Relaxed crystal structures

YTl3 (Pm-3m), relaxed in r2SCAN:
{"group": "Pm-3m", "cell": {"a": 4.732}, "sites": [["Y", "1a", 0, 0, 0], ["Tl", "3c", 0, 0.5, 0.5]]}

YCu (Pm-3m), relaxed in r2SCAN:
{"group": "Pm-3m", "cell": {"a": 3.463}, "sites": [["Y", "1a", 0, 0, 0], ["Cu", "1b", 0.5, 0.5, 0.5]]}

YPd (Pm-3m), relaxed in r2SCAN:
{"group": "Pm-3m", "cell": {"a": 3.498}, "sites": [["Y", "1a", 0, 0, 0], ["Pd", "1b", 0.5, 0.5, 0.5]]}

YRu (Pm-3m), relaxed in r2SCAN:
{"group": "Pm-3m", "cell": {"a": 3.391}, "sites": [["Y", "1a", 0, 0, 0], ["Ru", "1b", 0.5, 0.5, 0.5]]}

YOs (Pm-3m), relaxed in r2SCAN:
{"group": "Pm-3m", "cell": {"a": 3.402}, "sites": [["Y", "1a", 0, 0, 0], ["Os", "1b", 0.5, 0.5, 0.5]]}

Y3Pb (Pm-3m), relaxed in r2SCAN:
{"group": "Pm-3m", "cell": {"a": 4.906}, "sites": [["Pb", "1a", 0, 0, 0], ["Y", "3c", 0, 0.5, 0.5]]}

YPd3B (Pm-3m), relaxed in r2SCAN:
{"group": "Pm-3m", "cell": {"a": 4.291}, "sites": [["Y", "1a", 0, 0, 0], ["B", "1b", 0.5, 0.5, 0.5], ["Pd", "3c", 0, 0.5, 0.5]]}

YPd3Be (Pm-3m), relaxed in r2SCAN:
{"group": "Pm-3m", "cell": {"a": 4.334}, "sites": [["Y", "1a", 0, 0, 0], ["Be", "1b", 0.5, 0.5, 0.5], ["Pd", "3c", 0, 0.5, 0.5]]}

YAu (Pm-3m), relaxed in r2SCAN:
{"group": "Pm-3m", "cell": {"a": 3.585}, "sites": [["Y", "1a", 0, 0, 0], ["Au", "1b", 0.5, 0.5, 0.5]]}

YNi (Pm-3m), relaxed in r2SCAN:
{"group": "Pm-3m", "cell": {"a": 3.369}, "sites": [["Y", "1a", 0, 0, 0], ["Ni", "1b", 0.5, 0.5, 0.5]]}
